Relaxed crystal structures

CuZrTaSe5 (Cmc21), relaxed in r2SCAN+rVV10:
{"group": "Cmc2_1", "cell": {"a": 3.646, "b": 13.017, "c": 16.088}, "sites": [["Cu", "4a", 0, 0.6908, 0.247], ["Ta", "4a", 0, 0.2184, 0.1049], ["Zr", "4a", 0, 0.216, 0.3975], ["Se", "4a", 0, 0.5817, 0.1311], ["Se", "4a", 0, 0.5766, 0.3626], ["Se", "4a", 0, 0.1467, 0.9513], ["Se", "4a", 0, 0.1484, 0.5578], ["Se", "4a", 0, 0.3129, 0.2453]]}

CuZrTaS5 (Cmc21), relaxed in r2SCAN+rVV10:
{"group": "Cmc2_1", "cell": {"a": 3.552, "b": 12.381, "c": 15.51}, "sites": [["Cu", "4a", 0, 0.6804, 0.247], ["Ta", "4a", 0, 0.2138, 0.1032], ["Zr", "4a", 0, 0.2126, 0.3993], ["S", "4a", 0, 0.5804, 0.1275], ["S", "4a", 0, 0.5763, 0.3664], ["S", "4a", 0, 0.1513, 0.9507], ["S", "4a", 0, 0.1542, 0.5603], ["S", "4a", 0, 0.3, 0.2446]]}

CuZrTaS5 (P21/m), relaxed in r2SCAN+rVV10:
{"group": "P2_1/m", "cell": {"a": 5.843, "b": 3.564, "c": 15.93, "beta": 92.31}, "sites": [["Cu", "2e", 0.0351, 0.25, 0.4433], ["Ta", "2e", 0.0429, 0.75, 0.3065], ["Zr", "2e", 0.0281, 0.25, 0.0999], ["S", "2e", 0.7576, 0.75, 0.0363], ["S", "2e", 0.275, 0.75, 0.1694], ["S", "2e", 0.7991, 0.25, 0.2359], ["S", "2e", 0.31, 0.25, 0.3499], ["S", "2e", 0.7908, 0.75, 0.4195]]}

CuSnTaS5 (P21/m), relaxed in r2SCAN+rVV10:
{"group": "P2_1/m", "cell": {"a": 5.874, "b": 3.554, "c": 16.029, "beta": 92.31}, "sites": [["Cu", "2e", 0.0337, 0.25, 0.4431], ["Ta", "2e", 0.0335, 0.75, 0.3089], ["Sn", "2e", 0.0203, 0.25, 0.0988], ["S", "2e", 0.7533, 0.75, 0.0353], ["S", "2e", 0.2608, 0.75, 0.1703], ["S", "2e", 0.7963, 0.25, 0.2361], ["S", "2e", 0.3035, 0.25, 0.3482], ["S", "2e", 0.7858, 0.75, 0.4217]]}

CuSnTaS5 (P21/m), relaxed in r2SCAN:
{"group": "P2_1/m", "cell": {"a": 6.162, "b": 3.57, "c": 16.099, "beta": 92.57}, "sites": [["Cu", "2e", 0.0356, 0.25, 0.4428], ["Ta", "2e", 0.0358, 0.75, 0.3086], ["Sn", "2e", 0.02, 0.25, 0.0987], ["S", "2e", 0.7653, 0.75, 0.0351], ["S", "2e", 0.2498, 0.75, 0.1698], ["S", "2e", 0.8094, 0.25, 0.2361], ["S", "2e", 0.293, 0.25, 0.3482], ["S", "2e", 0.8004, 0.75, 0.4206]]}

CuSnNbS5 (P21/m), relaxed in r2SCAN+rVV10:
{"group": "P2_1/m", "cell": {"a": 5.832, "b": 3.556, "c": 16.074, "beta": 92.52}, "sites": [["Cu", "2e", 0.0339, 0.25, 0.4426], ["Nb", "2e", 0.0303, 0.75, 0.3092], ["Sn", "2e", 0.0218, 0.25, 0.0986], ["S", "2e", 0.7522, 0.75, 0.0352], ["S", "2e", 0.2632, 0.75, 0.17], ["S", "2e", 0.7929, 0.25, 0.2351], ["S", "2e", 0.3044, 0.25, 0.3482], ["S", "2e", 0.7837, 0.75, 0.423]]}

CuHfTaS5 (P21/m), relaxed in r2SCAN+rVV10:
{"group": "P2_1/m", "cell": {"a": 5.852, "b": 3.549, "c": 15.847, "beta": 92.35}, "sites": [["Cu", "2e", 0.0361, 0.25, 0.443], ["Ta", "2e", 0.0429, 0.75, 0.3055], ["Hf", "2e", 0.0254, 0.25, 0.0993], ["S", "2e", 0.759, 0.75, 0.0359], ["S", "2e", 0.2718, 0.75, 0.1673], ["S", "2e", 0.7987, 0.25, 0.2341], ["S", "2e", 0.3104, 0.25, 0.349], ["S", "2e", 0.7907, 0.75, 0.4189]]}

CuTeSCl (P21/c), relaxed in r2SCAN+rVV10:
{"group": "P2_1/c", "cell": {"a": 7.781, "b": 4.781, "c": 11.561, "beta": 117.13}, "sites": [["Cu", "4e", 0.1848, 0.1471, 0.2503], ["Te", "4e", 0.2828, -0.0131, 0.637], ["S", "4e", 0.4169, 0.6776, 0.8373], ["Cl", "4e", 0.0841, 0.1274, 0.884]]}
